Relaxed crystal structures

Be2WSiN4 (R3m), relaxed in r2SCAN:
{"group": "R3m", "cell": {"a": 2.859, "c": 29.442}, "sites": [["W", "3a", 0, 0, 0], ["N", "3a", 0, 0, 0.711], ["Si", "3a", 0, 0, 0.7676], ["N", "3a", 0, 0, 0.123], ["Be", "3a", 0, 0, 0.1862], ["N", "3a", 0, 0, 0.8731], ["Be", "3a", 0, 0, 0.5699], ["N", "3a", 0, 0, 0.6245]]}

LiAlW4Si7N16 (R3m), relaxed in r2SCAN:
{"group": "R3m", "cell": {"a": 5.798, "c": 32.193}, "sites": [["W", "3a", 0, 0, 0], ["W", "9b", 0.4993, 0.5007, -0.0001], ["N", "3a", 0, 0, 0.3717], ["N", "9b", 0.8332, 0.1668, 0.0389], ["Al", "3a", 0, 0, 0.4301], ["Si", "9b", 0.8322, 0.1678, 0.0932], ["N", "3a", 0, 0, 0.1086], ["N", "9b", 0.5096, 0.4904, 0.1119], ["Li", "3a", 0, 0, 0.8243], ["N", "3a", 0, 0, 0.2938], ["N", "9b", 0.834, 0.166, 0.9606], ["Si", "3a", 0, 0, 0.24], ["Si", "9b", 0.8322, 0.1678, 0.9071], ["N", "3a", 0, 0, 0.8894], ["N", "9b", 0.5001, 0.4999, 0.8905]]}

LiTaW3Si8N16 (R3m), relaxed in r2SCAN:
{"group": "R3m", "cell": {"a": 5.79, "c": 32.465}, "sites": [["Ta", "3a", 0, 0, -0.0006], ["W", "9b", 0.4991, 0.5009, -0.0003], ["N", "3a", 0, 0, 0.3733], ["N", "9b", 0.8312, 0.1688, 0.0388], ["Si", "3a", 0, 0, 0.4268], ["Si", "9b", 0.8343, 0.1657, 0.0909], ["N", "3a", 0, 0, 0.1082], ["N", "9b", 0.5023, 0.4977, 0.11], ["Li", "3a", 0, 0, 0.8268], ["N", "3a", 0, 0, 0.2939], ["N", "9b", 0.8316, 0.1684, 0.9602], ["Si", "3a", 0, 0, 0.2405], ["Si", "9b", 0.8315, 0.1685, 0.9076], ["N", "3a", 0, 0, 0.8895], ["N", "9b", 0.4997, 0.5003, 0.8904]]}

LiAlW7Si13N28 (R3), relaxed in r2SCAN:
{"group": "R3", "cell": {"a": 7.657, "c": 32.113}, "sites": [["W", "3a", 0, 0, 0], ["W", "9b", 0.1442, 0.4294, -0.0007], ["W", "9b", 0.4285, 0.2856, -0.0007], ["N", "3a", 0, 0, 0.3708], ["N", "9b", 0.6193, 0.5241, 0.0382], ["N", "9b", 0.0461, 0.8073, 0.0391], ["Al", "3a", 0, 0, 0.4292], ["Si", "9b", 0.6222, 0.5298, 0.0921], ["Si", "9b", 0.0482, 0.8103, 0.0941], ["N", "3a", 0, 0, 0.1091], ["N", "9b", 0.1309, 0.4133, 0.1107], ["N", "9b", 0.4348, 0.2908, 0.1095], ["Li", "3a", 0, 0, 0.8252], ["N", "3a", 0, 0, 0.2929], ["N", "9b", 0.619, 0.524, 0.9599], ["N", "9b", 0.0469, 0.8104, 0.9603], ["Si", "3a", 0, 0, 0.2387], ["Si", "9b", 0.6192, 0.524, 0.9057], ["Si", "9b", 0.048, 0.8076, 0.9065], ["N", "3a", 0, 0, 0.8889], ["N", "9b", 0.1428, 0.4276, 0.8897], ["N", "9b", 0.4281, 0.2857, 0.8898]]}

LiAlW2Si3N8 (Pm), relaxed in r2SCAN:
{"group": "Pm", "cell": {"a": 5.051, "b": 2.906, "c": 10.812, "beta": 98.49}, "sites": [["W", "1a", 0, 0, 0], ["W", "1b", 0.4973, 0.5, -0.0005], ["N", "1a", 0.3688, 0, 0.1146], ["N", "1b", 0.8684, 0.5, 0.1171], ["Al", "1a", 0.425, 0, 0.289], ["Si", "1b", 0.9195, 0.5, 0.2808], ["N", "1b", 0.6313, 0.5, 0.3481], ["N", "1a", 0.0875, 0, 0.3344], ["Li", "1a", 0.8252, 0, 0.4692], ["N", "1a", 0.2928, 0, 0.8807], ["N", "1b", 0.7956, 0.5, 0.8812], ["Si", "1a", 0.2464, 0, 0.7205], ["Si", "1b", 0.7422, 0.5, 0.7216], ["N", "1a", 0.8938, 0, 0.6665], ["N", "1b", 0.3953, 0.5, 0.6698]]}

LiAlWSiN4 (R3m), relaxed in r2SCAN:
{"group": "R3m", "cell": {"a": 2.931, "c": 32.033}, "sites": [["W", "3a", 0, 0, 0], ["N", "3a", 0, 0, 0.3717], ["Al", "3a", 0, 0, 0.4296], ["N", "3a", 0, 0, 0.12], ["Li", "3a", 0, 0, 0.8223], ["N", "3a", 0, 0, 0.2935], ["Si", "3a", 0, 0, 0.2407], ["N", "3a", 0, 0, 0.8887]]}

LiAlW2Si3N8 (Cm), relaxed in r2SCAN:
{"group": "Cm", "cell": {"a": 21.467, "b": 2.906, "c": 5.052, "beta": 94.83}, "sites": [["W", "2a", 0, 0, 0], ["W", "2a", 0.4999, 0, 0.5017], ["N", "2a", 0.0573, 0, 0.6876], ["N", "2a", 0.5586, 0, 0.1892], ["Al", "2a", 0.1445, 0, 0.7176], ["Si", "2a", 0.6405, 0, 0.219], ["N", "2a", 0.6741, 0, 0.5405], ["N", "2a", 0.1672, 0, 0.0776], ["Li", "2a", 0.2346, 0, 0.4066], ["N", "2a", 0.9403, 0, 0.6456], ["N", "2a", 0.4408, 0, 0.1472], ["Si", "2a", 0.8605, 0, 0.6196], ["Si", "2a", 0.3607, 0, 0.1151], ["N", "2a", 0.8351, 0, 0.9415], ["N", "2a", 0.3332, 0, 0.4403]]}

LiAlW2Si3N8 (P21/m), relaxed in r2SCAN:
{"group": "P2_1/m", "cell": {"a": 5.041, "b": 2.903, "c": 20.607, "beta": 89.8}, "sites": [["W", "2e", 0.5805, 0.25, 0.2463], ["W", "2e", 0.0794, 0.75, 0.2456], ["N", "2e", 0.9128, 0.25, 0.3048], ["N", "2e", 0.412, 0.75, 0.3089], ["Al", "2e", 0.9175, 0.25, 0.392], ["Si", "2e", 0.4082, 0.75, 0.3928], ["N", "2e", 0.0943, 0.75, 0.4275], ["N", "2e", 0.567, 0.25, 0.4236], ["Li", "2e", 0.2424, 0.25, 0.4972], ["N", "2e", 0.9133, 0.25, 0.1845], ["N", "2e", 0.4147, 0.75, 0.1853], ["Si", "2e", 0.9154, 0.25, 0.0998], ["Si", "2e", 0.4156, 0.75, 0.1003], ["N", "2e", 0.5824, 0.25, 0.076], ["N", "2e", 0.0831, 0.75, 0.0758]]}

LiAlW2Si3N8 (P63/mmc), relaxed in r2SCAN:
{"group": "P6_3/mmc", "cell": {"a": 5.824, "c": 21.391}, "sites": [["W", "2c", "1/3", "2/3", 0.25], ["W", "6h", 0.8349, 0.6698, 0.25], ["N", "4e", 0, 0, 0.3082], ["N", "12k", 0.4993, -0.0014, 0.3088], ["Al", "4e", 0, 0, 0.3951], ["Si", "12k", 0.5025, 0.005, 0.3894], ["N", "4f", "1/3", "2/3", 0.4156], ["N", "12k", 0.8236, 0.6472, 0.4186], ["Li", "4f", "2/3", "1/3", 0.488]]}

LiAlW2Si3N8 (Pmma), relaxed in r2SCAN:
{"group": "Pmma", "cell": {"a": 21.462, "b": 2.904, "c": 10.1}, "sites": [["W", "2e", 0.25, 0, 0.856], ["W", "2f", 0.25, 0.5, 0.1029], ["W", "2e", 0.25, 0, 0.3544], ["W", "2f", 0.25, 0.5, 0.6044], ["N", "4i", 0.192, 0, 0.0207], ["N", "4j", 0.1915, 0.5, 0.2709], ["N", "4i", 0.1913, 0, 0.521], ["N", "4j", 0.1913, 0.5, 0.7715], ["Al", "4i", 0.1063, 0, 0.0232], ["Si", "4j", 0.1114, 0.5, 0.2725], ["Si", "4i", 0.1101, 0, 0.521], ["Si", "4j", 0.1107, 0.5, 0.7678], ["N", "4i", 0.0818, 0, 0.8424], ["N", "4j", 0.076, 0.5, 0.1201], ["N", "4i", 0.0858, 0, 0.3565], ["N", "4j", 0.0861, 0.5, 0.602], ["Li", "4i", 0.0113, 0, 0.1942]]}

LiAlW4Si7N16 (R-3m), relaxed in r2SCAN:
{"group": "R-3m", "cell": {"a": 5.8, "c": 62.571}, "sites": [["Li", "6c", 0, 0, 0.3374], ["N", "6c", 0, 0, 0.6955], ["N", "18h", 0.1762, 0.8238, 0.0278], ["Al", "6c", 0, 0, 0.0361], ["Si", "18h", 0.4975, 0.5025, 0.0378], ["N", "6c", 0, 0, 0.0658], ["N", "18h", 0.5005, 0.4995, 0.0654], ["W", "6c", 0, 0, 0.7522], ["W", "18h", 0.1659, 0.8341, 0.0856], ["N", "6c", 0, 0, 0.1058], ["N", "18h", 0.5002, 0.4998, 0.1057], ["Si", "6c", 0, 0, 0.1337], ["Si", "18h", 0.5, 0.5, 0.1336], ["N", "6c", 0, 0, 0.8083], ["N", "18h", 0.1668, 0.8332, 0.1416]]}
